Relaxed point defects in MgAl4Li2Te8 (P-4)

Each is one defect in a periodic cell, named by the atoms that it adds and removes. Nearby atoms may have rearranged, and its site needn't be the most stable one. Unless it was free, the lattice is the bulk crystal's, which may come from another functional.

Li in place of one Te atom (Al16Li9Mg4Te31, charge -2, atomic moments summing to 0.2 μB), relaxed in r2SCAN+rVV10:
60
Lattice="-12.6419 0 0 0 -12.6419 0 -6.321 -6.321 11.6646" pbc="T T T"
Al -9.544 -3.07 0.014
Al -3.115 -3.149 0.039
Mg -11.607 -11.683 0.881
Te -8.006 -8.18 1.373
Te -1.505 -1.648 1.423
Te -4.728 -10.966 1.463
Te -1.731 -8.031 1.489
Te -4.705 -4.67 1.522
Te -11.064 -4.625 1.519
Te -7.863 -1.719 1.533
Li -9.942 -9.959 2.74
Al -12.818 -9.953 2.753
Li -3.131 -12.721 3.036
Al -6.343 -9.48 2.983
Li -9.506 -6.456 3.042
Li -9.456 -12.831 3.102
Li -3.171 -6.361 3.109
Al -12.734 -3.157 3.05
Al -6.298 -3.208 3.096
Te -11.358 -8.118 4.206
Te -7.884 -11.008 4.415
Te -7.869 -4.744 4.437
Te -11.227 -14.284 4.514
Te -4.811 -14.283 4.51
Te -4.827 -8.012 4.458
Te -14.204 -4.697 4.513
Te -14.425 -10.954 4.575
Al -12.8 -12.584 5.782
Al -12.674 -6.438 5.774
Al -6.334 -6.363 5.841
Al -6.366 -12.64 5.859
Te -10.917 -4.927 7.044
Te -11.046 -11.075 7.09
Te -14.365 -7.943 7.118
Te -8.029 -14.189 7.153
Te -14.381 -14.115 7.186
Te -4.807 -11.029 7.229
Te -7.965 -7.916 7.185
Te -4.69 -4.81 7.164
Li -12.526 -15.759 8.263
Al -9.535 -12.6 8.525
Li -6.354 -15.821 8.636
Al -15.918 -12.599 8.598
Li -12.654 -9.473 8.562
Al -15.756 -6.319 8.577
Al -9.39 -6.311 8.627
Li -6.267 -9.287 8.804
Te -14.13 -17.322 9.876
Te -11.025 -14.229 10.045
Te -17.227 -14.274 10.146
Te -8.025 -11.059 10.132
Te -14.405 -10.969 10.141
Te -10.923 -7.956 10.128
Te -7.936 -17.435 10.274
Te -17.274 -7.56 10.423
Al -9.507 -15.798 11.55
Al -15.968 -16.321 11.563
Mg -12.666 -6.31 11.576
Mg -12.724 -12.65 11.655
Mg -6.329 -12.744 11.658

Mg in place of one Te atom (Al16Li8Mg5Te31, charge +2), relaxed in r2SCAN+rVV10:
60
Lattice="-12.6419 0 0 0 -12.6419 0 -6.321 -6.321 11.6646" pbc="T T T"
Mg -6.314 -12.615 0.029
Mg -0.012 -12.618 0.009
Mg -6.253 -6.281 0.003
Al -9.526 -3.112 0.016
Al -3.185 -3.132 0.09
Te -1.558 -8.118 1.43
Te -10.949 -10.99 1.532
Te -7.904 -7.966 1.515
Te -4.704 -10.935 1.577
Te -11.064 -4.568 1.562
Te -4.698 -4.634 1.642
Te -1.601 -1.652 1.593
Te -7.967 -1.636 1.562
Al -12.586 -9.538 3.026
Li -9.41 -6.219 3.015
Al -6.294 -9.385 3.059
Li -3.033 -6.416 3.095
Al -6.345 -3.085 3.095
Li -9.477 -12.62 3.245
Li -3.126 -12.608 3.177
Al -12.657 -3.114 3.158
Te -11.108 -7.847 4.385
Te -4.821 -14.226 4.524
Te -14.141 -10.908 4.529
Te -14.205 -4.647 4.523
Te -11.075 -14.315 4.606
Te -7.838 -10.839 4.613
Te -4.701 -8.05 4.624
Te -7.86 -4.625 4.572
Al -5.84 -5.924 5.446
Al -12.658 -12.627 5.809
Al -12.655 -6.247 5.882
Al -6.289 -12.603 5.953
Mg -9.366 -9.017 6.323
Te -14.287 -7.863 7.142
Te -14.291 -14.133 7.174
Te -7.998 -14.126 7.187
Te -4.643 -11.043 7.221
Te -10.872 -4.927 7.197
Te -4.591 -4.648 7.248
Te -11.08 -11.083 7.345
Al -9.384 -6.814 8.291
Li -12.535 -15.799 8.441
Li -6.345 -9.362 8.514
Li -6.427 -15.815 8.638
Al -15.791 -12.622 8.612
Al -15.716 -6.29 8.574
Al -9.43 -12.614 8.675
Li -12.736 -9.405 8.731
Te -8.064 -17.587 9.988
Te -14.256 -17.303 10.107
Te -10.914 -14.26 10.143
Te -17.267 -14.249 10.138
Te -17.264 -7.858 10.101
Te -14.366 -11.027 10.21
Te -7.993 -10.938 10.161
Te -10.974 -7.945 10.221
Al -9.444 -15.946 11.557
Al -15.766 -15.799 11.641
Mg -18.937 -12.612 11.662

Mg in place of one Te atom (Al16Li8Mg5Te31, charge +4), loosely relaxed in r2SCAN+rVV10:
60
Lattice="-12.6419 0 0 0 -12.6419 0 -6.321 -6.321 11.6646" pbc="T T T"
Mg -12.595 -12.672 0.102
Mg -6.354 -12.577 0.135
Al -3.143 -9.416 0.069
Al -3.083 -3.15 0.155
Te -10.975 -10.911 1.54
Te -7.901 -7.948 1.509
Te -1.581 -7.932 1.541
Te -11.028 -4.57 1.541
Te -7.943 -1.709 1.523
Te -4.659 -10.902 1.606
Te -4.68 -4.642 1.604
Te -1.588 -1.632 1.655
Li -9.516 -12.736 3.032
Al -12.652 -9.475 3.008
Al -6.283 -9.352 3.028
Li -9.35 -6.178 2.993
Al -12.6 -3.129 3.144
Al -6.308 -3.1 3.076
Li -3.12 -12.567 3.239
Li -3.107 -6.36 3.2
Te -11.123 -7.774 4.338
Te -7.706 -11.117 4.354
Te -4.74 -14.309 4.504
Te -14.158 -4.627 4.535
Te -11.042 -14.301 4.579
Te -14.114 -10.879 4.571
Te -7.81 -4.625 4.562
Te -4.731 -8.083 4.68
Al -5.775 -5.892 5.427
Mg -9.848 -9.892 5.469
Al -12.713 -12.719 5.798
Al -6.218 -12.726 5.942
Al -12.689 -6.253 5.916
Te -14.341 -14.237 7.124
Te -8.019 -14.161 7.143
Te -4.582 -11.103 7.123
Te -10.817 -4.782 7.079
Te -14.296 -7.85 7.151
Te -4.538 -4.623 7.237
Te -11.169 -11.198 7.415
Li -12.573 -15.755 8.483
Li -6.374 -15.772 8.542
Al -15.774 -12.674 8.569
Al -15.706 -6.257 8.592
Al -9.385 -12.651 8.682
Li -6.093 -9.6 8.671
Li -12.767 -9.387 8.673
Al -9.94 -5.959 9.098
Te -14.233 -17.301 10.136
Te -17.272 -14.25 10.122
Te -10.919 -14.242 10.149
Te -14.356 -11.042 10.137
Te -7.982 -10.935 10.147
Te -17.242 -7.834 10.113
Te -7.979 -17.345 10.219
Te -10.993 -7.98 10.263
Al -15.758 -15.767 11.63
Mg -12.596 -12.58 11.647
Al -15.818 -9.468 11.632
Mg -18.901 -12.595 11.655

Mg in place of one Te atom (Al16Li8Mg5Te31, charge -2), relaxed in r2SCAN+rVV10:
60
Lattice="-12.6419 0 0 0 -12.6419 0 -6.321 -6.321 11.6646" pbc="T T T"
Mg -6.293 -12.53 0.077
Mg -6.251 -6.323 0.081
Al -3.24 -3.202 0.147
Al -9.395 -3.084 0.096
Te -4.483 -10.817 1.208
Te -11.131 -10.896 1.436
Te -7.909 -8.085 1.501
Te -11.023 -4.543 1.556
Te -1.543 -7.676 1.71
Te -1.635 -1.704 1.658
Te -7.898 -1.61 1.683
Te -4.713 -4.675 1.759
Al -6.077 -9.565 2.873
Li -3.251 -12.478 3.039
Al -12.632 -9.314 3.013
Li -9.34 -6.199 2.995
Li -9.574 -12.529 3.12
Al -12.619 -3.122 3.192
Al -6.324 -3.146 3.275
Li -3.089 -6.198 3.397
Te -14.126 -10.882 4.434
Te -7.747 -10.929 4.436
Te -4.695 -8.066 4.374
Te -11.022 -7.799 4.412
Te -11.052 -14.257 4.587
Te -4.759 -14.188 4.586
Te -7.833 -4.719 4.632
Te -14.13 -4.52 4.719
Al -12.624 -12.536 5.789
Al -6.52 -6.809 5.894
Al -12.612 -6.264 5.937
Al -6.293 -12.588 5.982
Mg -8.843 -8.729 6.132
Te -4.753 -5.013 7.049
Te -10.927 -10.968 7.09
Te -14.271 -7.91 7.134
Te -14.269 -13.993 7.224
Te -7.979 -14.112 7.27
Te -4.821 -10.942 7.362
Te -10.911 -5.048 7.399
Al -9.72 -7.281 8.306
Li -12.477 -15.697 8.527
Li -6.966 -8.282 8.487
Al -15.769 -6.322 8.524
Li -6.584 -16.203 8.598
Al -15.902 -12.555 8.618
Al -9.48 -12.498 8.634
Li -12.745 -9.605 8.601
Te -7.97 -5.775 9.64
Te -14.307 -17.304 10.063
Te -17.372 -14.29 10.05
Te -7.989 -10.78 10.097
Te -10.876 -14.078 10.162
Te -17.138 -7.937 10.165
Te -14.372 -11.09 10.265
Te -11.258 -8.177 10.378
Al -8.68 -15.698 11.148
Al -15.827 -15.782 11.572
Mg -6.318 -12.53 11.621
Mg -6.344 -6.47 11.643

Mg in place of one Te atom (Al16Li8Mg5Te31, charge -4), relaxed in r2SCAN+rVV10:
60
Lattice="-12.6419 0 0 0 -12.6419 0 -6.321 -6.321 11.6646" pbc="T T T"
Mg -12.617 -6.5 0.013
Mg -6.373 -6.355 0.081
Mg -12.282 -12.427 0.341
Al -10.528 -10.484 0.849
Te -4.669 -10.941 1.433
Te -11.038 -4.578 1.444
Te -1.553 -1.697 1.416
Te -7.894 -8.13 1.5
Te -1.681 -8.07 1.525
Te -7.943 -1.648 1.513
Te -4.7 -4.653 1.565
Al -12.499 -10.473 2.394
Li -9.922 -12.587 2.696
Li -3.074 -12.628 3.046
Al -6.203 -9.377 2.999
Li -9.347 -6.266 2.97
Al -12.639 -3.131 3.049
Li -3.069 -6.36 3.135
Al -6.329 -3.123 3.053
Mg -9.991 -9.707 3.454
Te -11.438 -7.529 4.102
Te -7.681 -11.155 4.26
Te -11.111 -14.296 4.509
Te -4.757 -14.268 4.453
Te -14.201 -10.926 4.481
Te -7.837 -4.628 4.499
Te -14.209 -4.541 4.528
Te -4.704 -7.988 4.589
Al -12.759 -12.64 5.756
Al -6.288 -6.302 5.829
Al -6.247 -12.658 5.904
Al -12.591 -6.134 5.892
Te -10.967 -11.092 7.006
Te -14.22 -7.797 7.099
Te -8.02 -7.844 7.095
Te -7.922 -14.198 7.199
Te -4.661 -11.039 7.151
Te -4.67 -4.788 7.21
Te -10.917 -4.647 7.248
Te -14.316 -14.098 7.259
Al -9.497 -12.616 8.505
Li -12.605 -9.481 8.486
Li -12.771 -15.865 8.622
Li -6.357 -9.455 8.556
Al -15.667 -6.267 8.612
Al -9.446 -6.275 8.596
Al -15.941 -12.65 8.697
Li -6.164 -15.716 8.778
Te -11.02 -14.2 10.035
Te -8.01 -11.082 10.124
Te -14.283 -10.99 10.121
Te -10.935 -7.951 10.122
Te -17.274 -7.888 10.051
Te -7.951 -17.406 10.166
Te -14.402 -17.315 10.19
Te -17.079 -14.288 10.358
Al -9.46 -15.729 11.561
Al -15.804 -9.412 11.582
Mg -12.702 -6.259 11.553
Al -9.466 -9.521 11.66

Mg in place of one Te atom (Al16Li8Mg5Te31, charge +3, atomic moments summing to 0.3 μB), loosely relaxed in r2SCAN+rVV10:
60
Lattice="-12.6419 0 0 0 -12.6419 0 -6.321 -6.321 11.6646" pbc="T T T"
Mg -12.56 -6.283 0.027
Mg -12.631 -12.648 0.076
Al -3.093 -9.479 0.054
Al -3.107 -3.18 0.107
Te -10.976 -10.925 1.544
Te -7.892 -7.965 1.504
Te -7.884 -1.654 1.469
Te -4.649 -10.919 1.621
Te -1.584 -7.933 1.552
Te -4.668 -4.674 1.608
Te -11.008 -4.563 1.565
Te -1.598 -1.659 1.612
Li -9.486 -12.733 3.015
Al -12.649 -9.472 3.009
Al -6.27 -9.374 3.022
Li -9.348 -6.214 3.007
Al -6.299 -3.093 3.032
Al -12.621 -3.12 3.136
Li -3.103 -12.593 3.224
Li -3.096 -6.381 3.224
Te -7.714 -11.106 4.373
Te -11.143 -7.776 4.357
Te -11.059 -14.273 4.544
Te -4.74 -14.318 4.502
Te -14.164 -4.625 4.535
Te -7.815 -4.603 4.524
Te -14.12 -10.879 4.568
Te -4.755 -8.075 4.688
Al -5.795 -5.873 5.415
Mg -9.846 -9.863 5.507
Al -12.715 -12.708 5.797
Al -6.22 -12.735 5.939
Al -12.669 -6.198 5.964
Te -10.741 -4.816 7.027
Te -14.327 -14.227 7.145
Te -8.025 -14.176 7.124
Te -4.597 -11.111 7.144
Te -14.297 -7.83 7.154
Te -4.58 -4.634 7.259
Te -11.165 -11.213 7.426
Li -12.512 -15.817 8.398
Li -6.387 -15.747 8.577
Al -15.768 -12.668 8.588
Li -6.137 -9.564 8.647
Al -15.724 -6.26 8.603
Al -9.379 -12.68 8.692
Li -12.776 -9.387 8.684
Al -10.376 -5.568 9.452
Te -14.242 -17.306 10.126
Te -17.263 -14.247 10.137
Te -17.25 -7.846 10.126
Te -7.969 -17.353 10.182
Te -10.904 -14.282 10.153
Te -14.355 -11.044 10.161
Te -7.95 -10.987 10.151
Te -10.907 -8.074 10.156
Mg -12.517 -18.93 11.641
Al -15.757 -15.791 11.632
Mg -12.573 -12.604 11.637
Al -15.801 -9.448 11.656

Mg in place of one Te atom (Al16Li8Mg5Te31, charge -3, atomic moments summing to 0.3 μB), loosely relaxed in r2SCAN+rVV10:
60
Lattice="-12.6419 0 0 0 -12.6419 0 -6.321 -6.321 11.6646" pbc="T T T"
Mg -6.364 -6.362 0.08
Mg -12.243 -12.229 0.38
Te -4.686 -10.908 1.387
Te -7.946 -8.147 1.386
Te -1.676 -7.99 1.441
Te -7.843 -1.716 1.431
Te -1.51 -1.645 1.381
Al -10.396 -10.645 1.531
Te -11.035 -4.605 1.461
Te -4.639 -4.624 1.494
Al -12.574 -9.961 2.547
Li -9.511 -12.762 2.89
Al -6.26 -9.322 2.918
Li -9.339 -6.38 2.949
Li -3.119 -12.632 2.965
Al -6.269 -3.151 3.032
Al -12.661 -3.141 3.008
Li -3.094 -6.347 3.12
Te -11.407 -7.651 4.17
Te -7.61 -11.159 4.274
Te -4.708 -14.291 4.442
Te -14.27 -10.918 4.424
Mg -10.259 -10.14 4.372
Te -7.826 -4.653 4.425
Te -11.149 -14.276 4.464
Te -4.721 -8.011 4.532
Te -14.213 -4.558 4.499
Al -12.84 -12.666 5.688
Al -6.281 -6.307 5.775
Al -6.179 -12.662 5.89
Al -12.631 -6.165 5.882
Te -11.071 -11.108 7.019
Te -7.94 -14.187 7.097
Te -14.272 -7.817 7.078
Te -8.01 -7.844 7.055
Te -14.332 -14.144 7.22
Te -4.613 -11.056 7.186
Te -4.682 -4.808 7.179
Te -10.93 -4.652 7.197
Al -9.452 -12.615 8.459
Li -12.674 -9.432 8.521
Li -6.294 -9.387 8.53
Al -9.427 -6.258 8.54
Li -12.776 -15.895 8.622
Al -15.691 -6.274 8.609
Li -6.201 -15.7 8.666
Al -15.935 -12.711 8.694
Te -10.996 -14.16 9.991
Te -8.01 -11.011 10.038
Te -7.933 -17.377 10.133
Te -14.317 -11.035 10.112
Te -10.919 -7.904 10.073
Te -17.295 -7.839 10.123
Te -14.474 -17.293 10.179
Te -17.157 -14.313 10.297
Mg -12.71 -18.852 11.476
Al -9.467 -15.727 11.508
Mg -6.291 -12.72 11.555
Al -15.82 -9.438 11.577
Al -9.437 -9.448 11.608

Al in place of one Te atom (Al17Li8Mg4Te31, charge +1), relaxed in r2SCAN+rVV10:
60
Lattice="-12.6419 0 0 0 -12.6419 0 -6.321 -6.321 11.6646" pbc="T T T"
Mg -12.652 -12.623 0.039
Mg -6.254 -6.294 0.084
Al -9.514 -3.115 0.054
Al -3.181 -3.136 0.095
Te -4.763 -11.032 1.526
Te -1.463 -8.164 1.492
Te -7.913 -8.04 1.507
Te -11.104 -4.583 1.538
Te -10.906 -11.014 1.563
Te -1.61 -1.658 1.611
Te -7.971 -1.579 1.557
Te -4.691 -4.591 1.655
Li -2.995 -6.361 2.99
Li -9.404 -6.199 2.95
Al -12.461 -9.554 3.131
Al -6.265 -9.456 3.072
Al -6.331 -3.027 3.099
Li -3.12 -12.568 3.174
Al -12.66 -3.132 3.177
Li -9.416 -12.569 3.376
Te -4.641 -7.983 4.357
Te -7.9 -4.55 4.416
Te -4.859 -14.117 4.537
Te -14.086 -10.925 4.55
Te -10.964 -7.813 4.526
Te -14.209 -4.673 4.541
Te -11.075 -14.328 4.603
Te -7.887 -10.633 4.809
Al -6.509 -6.53 5.472
Al -12.622 -12.646 5.885
Al -12.646 -6.234 5.926
Al -6.325 -12.52 5.999
Al -8.576 -8.009 6.144
Te -14.29 -7.859 7.148
Te -5.01 -5.034 7.115
Te -14.289 -14.165 7.204
Te -7.977 -14.118 7.219
Te -11.012 -11.078 7.249
Te -4.579 -11.014 7.214
Te -10.883 -4.867 7.23
Al -9.561 -6.809 8.388
Al -15.897 -6.335 8.465
Li -6.435 -15.916 8.586
Li -12.557 -15.783 8.553
Al -15.786 -12.639 8.626
Al -9.493 -12.617 8.645
Li -12.751 -9.536 8.627
Li -6.283 -9.492 8.615
Te -8.115 -17.617 10.043
Te -14.397 -17.334 9.991
Te -17.304 -14.287 10.093
Te -17.286 -7.902 10.147
Te -10.896 -14.255 10.22
Te -8.031 -10.972 10.171
Te -11.065 -8.04 10.214
Te -14.361 -11.056 10.251
Al -9.441 -15.96 11.64
Al -15.788 -15.81 11.613
Mg -6.312 -12.645 11.635
Mg -12.727 -6.283 11.57

Al in place of one Te atom (Al17Li8Mg4Te31, charge +3), relaxed in r2SCAN+rVV10:
60
Lattice="-12.6419 0 0 0 -12.6419 0 -6.321 -6.321 11.6646" pbc="T T T"
Mg -6.255 -6.274 0.031
Al -9.507 -3.107 0.019
Mg -6.332 -12.591 0.061
Al -3.166 -3.132 0.122
Te -1.515 -8.186 1.389
Te -10.915 -11.034 1.494
Te -7.94 -7.937 1.52
Te -4.753 -10.909 1.617
Te -11.048 -4.573 1.558
Te -7.974 -1.618 1.574
Te -1.598 -1.627 1.595
Te -4.698 -4.616 1.658
Al -12.552 -9.61 2.99
Li -3.012 -6.467 3.001
Al -6.332 -9.302 3.099
Li -9.394 -6.188 3.074
Al -12.645 -3.111 3.127
Al -6.341 -3.048 3.097
Li -3.129 -12.57 3.161
Li -9.449 -12.58 3.299
Te -11.074 -7.912 4.429
Te -14.195 -4.691 4.439
Te -4.875 -14.116 4.505
Te -14.134 -10.895 4.529
Te -11.06 -14.325 4.593
Te -4.659 -8.021 4.613
Te -7.803 -4.611 4.593
Te -7.918 -10.675 4.755
Al -5.733 -5.86 5.413
Al -12.656 -12.636 5.758
Al -12.692 -6.265 5.846
Al -6.318 -12.54 6.003
Al -9.532 -8.993 6.405
Te -14.297 -7.861 7.134
Te -10.864 -4.928 7.091
Te -14.223 -14.142 7.175
Te -8.005 -14.107 7.193
Te -4.558 -11.041 7.179
Te -4.526 -4.585 7.238
Te -11.067 -11.048 7.337
Al -9.656 -6.871 8.293
Li -12.491 -15.808 8.443
Li -6.468 -15.877 8.618
Al -15.774 -12.662 8.6
Al -15.694 -6.256 8.565
Al -9.413 -12.605 8.701
Li -6.169 -9.539 8.656
Li -12.815 -9.443 8.718
Te -8.145 -17.683 9.932
Te -14.22 -17.288 10.1
Te -17.279 -14.276 10.103
Te -17.228 -7.84 10.097
Te -10.914 -14.248 10.15
Te -14.375 -11.058 10.217
Te -7.99 -10.94 10.191
Te -11.058 -8.02 10.249
Al -9.474 -15.988 11.544
Al -15.756 -15.792 11.619
Mg -6.342 -6.306 11.633
Mg -18.907 -12.635 11.663

Al in place of one Te atom (Al17Li8Mg4Te31, charge -3), relaxed in r2SCAN+rVV10:
60
Lattice="-12.6419 0 0 0 -12.6419 0 -6.321 -6.321 11.6646" pbc="T T T"
Mg -6.324 -6.328 0.001
Mg -12.301 -12.21 0.136
Al -9.916 -9.904 0.368
Te -7.902 -8.055 1.416
Te -1.527 -1.631 1.37
Te -4.72 -10.92 1.484
Te -1.588 -8.091 1.512
Te -4.642 -4.669 1.516
Te -11.047 -4.601 1.515
Te -7.88 -1.718 1.508
Al -10.697 -11.487 2.07
Al -12.392 -9.821 2.834
Li -3.064 -12.629 3.037
Al -6.343 -9.404 3.024
Li -9.402 -6.401 3.032
Al -6.265 -3.185 3.037
Al -12.718 -3.124 3.03
Li -3.101 -6.415 3.079
Li -9.157 -13.075 3.539
Te -11.216 -7.897 4.334
Te -4.752 -14.268 4.433
Te -7.846 -4.652 4.447
Te -14.27 -4.614 4.45
Te -7.799 -10.961 4.5
Te -14.242 -10.904 4.5
Te -4.788 -7.968 4.515
Te -11.232 -14.397 4.628
Al -12.656 -6.277 5.727
Al -12.762 -12.585 5.783
Al -6.247 -12.585 5.815
Al -6.331 -6.301 5.83
Te -7.938 -14.143 7.115
Te -11.002 -11.075 7.074
Te -14.293 -7.813 7.1
Te -8.027 -7.844 7.121
Te -11.014 -4.76 7.143
Te -14.325 -14.132 7.222
Te -4.649 -11.084 7.216
Te -4.705 -4.768 7.19
Al -9.503 -12.616 8.488
Li -12.658 -9.458 8.495
Li -6.353 -9.455 8.534
Al -9.52 -6.3 8.55
Li -12.708 -15.838 8.553
Al -15.766 -6.303 8.575
Li -6.303 -15.741 8.654
Al -15.86 -12.662 8.671
Te -8.044 -17.377 10.114
Te -14.409 -17.309 10.121
Te -10.966 -14.223 10.05
Te -14.331 -10.991 10.147
Te -8.033 -11.043 10.095
Te -17.304 -7.906 10.07
Te -10.987 -7.922 10.127
Te -17.238 -14.27 10.247
Mg -12.713 -18.878 11.603
Al -9.479 -15.765 11.605
Al -15.853 -9.423 11.628
Mg -6.34 -12.686 11.663
Al -9.46 -9.456 11.651

Al in place of one Te atom (Al17Li8Mg4Te31, charge +2, atomic moments summing to 0.4 μB), relaxed in r2SCAN+rVV10:
60
Lattice="-12.6419 0 0 0 -12.6419 0 -6.321 -6.321 11.6646" pbc="T T T"
Mg -6.271 -6.262 0.027
Al -3.161 -3.165 0.091
Te -10.947 -11.01 1.494
Te -1.562 -8.014 1.527
Te -7.943 -7.941 1.526
Te -11.027 -4.565 1.546
Te -7.91 -1.593 1.507
Te -4.748 -10.865 1.6
Te -1.589 -1.672 1.589
Te -4.687 -4.634 1.664
Al -12.609 -9.585 2.976
Li -3.156 -12.59 3.102
Al -6.363 -9.349 3.101
Li -9.427 -6.209 3.079
Al -12.632 -3.134 3.135
Al -6.329 -3.048 3.081
Li -9.477 -12.627 3.213
Li -3.076 -6.382 3.201
Te -11.093 -7.958 4.384
Te -4.851 -14.143 4.515
Te -14.165 -10.934 4.5
Te -11.058 -14.333 4.592
Te -14.12 -4.677 4.559
Te -7.853 -4.574 4.56
Te -7.938 -10.797 4.679
Te -4.772 -8.036 4.685
Al -5.874 -5.887 5.497
Al -12.691 -12.673 5.749
Al -12.602 -6.319 5.903
Al -6.33 -12.579 5.999
Al -9.539 -9.098 6.341
Te -14.302 -7.88 7.137
Te -14.266 -14.14 7.204
Te -8.013 -14.143 7.204
Te -10.72 -5.107 7.168
Te -11.11 -11.119 7.307
Te -4.675 -11.026 7.256
Te -4.575 -4.61 7.253
Al -9.216 -7.034 8.221
Li -12.414 -15.873 8.36
Li -6.44 -9.238 8.437
Al -15.795 -12.616 8.613
Al -15.712 -6.277 8.573
Li -6.456 -15.848 8.689
Al -9.429 -12.621 8.694
Li -12.736 -9.404 8.713
Te -8.136 -17.502 10.088
Te -14.222 -17.29 10.081
Te -17.266 -14.251 10.134
Te -7.972 -10.936 10.138
Te -17.27 -7.845 10.086
Te -10.94 -14.236 10.158
Te -14.359 -11.015 10.201
Te -10.902 -8 10.161
Mg -12.537 -18.915 11.62
Mg -6.373 -18.916 11.633
Al -15.752 -15.801 11.624
Al -9.42 -15.845 11.634
Mg -18.922 -12.605 11.66
Al -15.827 -9.399 11.663

One interstitial Li atom (Al32Li17Mg8Te64, charge +1), relaxed in r2SCAN+rVV10:
121
Lattice="0 12.6419 -11.6646 12.6419 0 -11.6646 -12.6419 0 -11.6646" pbc="T T T"
Al -0.003 9.467 -31.89
Li -3.16 12.64 -31.888
Li 3.124 12.583 -31.947
Te 1.548 10.97 -30.484
Al -0.043 12.598 -29.209
Te 1.651 7.866 -27.842
Te -1.67 11.082 -27.842
Te 4.652 11.091 -27.844
Li 0.001 9.479 -26.441
Al -3.173 12.639 -26.449
Al 3.189 12.617 -26.392
Te 1.695 4.716 -24.873
Te -1.694 7.935 -24.872
Te 4.619 7.927 -24.869
Te -4.628 11.03 -24.871
Te 1.69 11.033 -24.858
Te 8.018 11.038 -24.865
Mg -6.319 6.32 -23.315
Mg 0.002 6.327 -23.345
Al -3.161 9.483 -23.329
Al 3.166 9.482 -23.327
Al 9.482 9.483 -23.327
Mg -6.323 12.639 -23.344
Mg 6.334 12.635 -23.313
Te 1.608 1.689 -21.807
Te -1.61 4.632 -21.802
Te 4.715 4.63 -21.808
Te -4.707 8.013 -21.788
Te 1.591 8.033 -21.804
Te 7.927 8.017 -21.791
Te -7.91 10.93 -21.805
Te -1.612 10.95 -21.79
Te 11.041 10.945 -21.791
Te 4.711 10.951 -21.791
Al -0.028 3.131 -20.27
Al 6.35 3.189 -20.27
Li 3.197 6.373 -20.284
Al -6.319 3.159 -20.207
Li -9.479 6.317 -20.21
Li -3.163 6.318 -20.212
Li 9.484 6.316 -20.224
Al -6.317 9.469 -20.212
Al -0.004 9.493 -20.212
Al 6.327 9.494 -20.227
Li -3.157 12.64 -20.212
Li 3.161 12.64 -20.21
Te 4.848 1.546 -18.942
Te 1.473 4.773 -18.94
Te -1.555 1.675 -18.813
Te 7.875 4.645 -18.811
Te -4.774 4.665 -18.817
Te -7.873 7.983 -18.818
Te -1.567 7.996 -18.82
Te 4.774 7.988 -18.825
Te 11.093 7.975 -18.827
Te -4.755 10.966 -18.818
Te 1.55 10.98 -18.816
Te 7.869 10.985 -18.825
Li 3.167 3.161 -17.496
Al -6.325 6.321 -17.496
Al -0.048 6.367 -17.455
Al 6.365 6.366 -17.544
Al -6.274 12.597 -17.455
Te -4.664 1.549 -16.179
Te 7.987 1.546 -16.173
Te -7.979 4.774 -16.174
Te -1.667 4.779 -16.17
Te 10.983 4.773 -16.178
Te -4.671 7.868 -16.169
Te 1.67 7.873 -16.183
Te 7.991 7.885 -16.178
Te -1.652 11.098 -16.166
Te 4.668 11.097 -16.177
Te 1.546 1.477 -16.058
Te 4.776 4.847 -16.054
Li -6.323 3.159 -14.777
Al -9.483 6.323 -14.788
Al -3.177 6.327 -14.768
Al 9.492 6.326 -14.786
Li -6.323 9.479 -14.761
Li 0.001 9.482 -14.763
Li 6.319 9.483 -14.776
Al -3.148 12.639 -14.768
Li 6.377 3.122 -14.703
Li -0.056 3.197 -14.705
Al 3.129 6.348 -14.727
Te -8.018 1.605 -13.21
Te -1.714 1.592 -13.19
Te 4.629 1.607 -13.184
Te 10.95 1.613 -13.202
Te -4.633 4.71 -13.201
Te 1.69 4.714 -13.185
Te 8.032 4.733 -13.19
Te -1.699 7.925 -13.201
Te 4.628 7.932 -13.194
Te 1.699 11.036 -13.203
Mg -0.004 0.004 -11.651
Al -9.482 3.161 -11.686
Al -3.16 3.168 -11.665
Al 9.479 3.157 -11.665
Mg -6.314 6.337 -11.678
Al 3.154 9.483 -11.663
Mg -0.008 12.63 -11.679
Al 3.16 3.161 -11.64
Mg -0.014 6.33 -11.65
Te -4.709 1.689 -10.136
Te 1.606 1.694 -10.119
Te 7.929 1.698 -10.124
Te -1.605 4.622 -10.125
Te 4.718 4.625 -10.12
Te 1.613 8.009 -10.125
Al -0.001 3.16 -8.543
Te -1.548 1.655 -7.155
Te 4.771 1.66 -7.157
Te 1.549 4.66 -7.155
Al 0.002 0.001 -5.831
Al 6.32 0.003 -5.839
Al -0.001 6.318 -5.839
Te 1.656 1.548 -4.51
Al 3.159 -0.001 -3.124
Li 0.001 3.161 -3.112
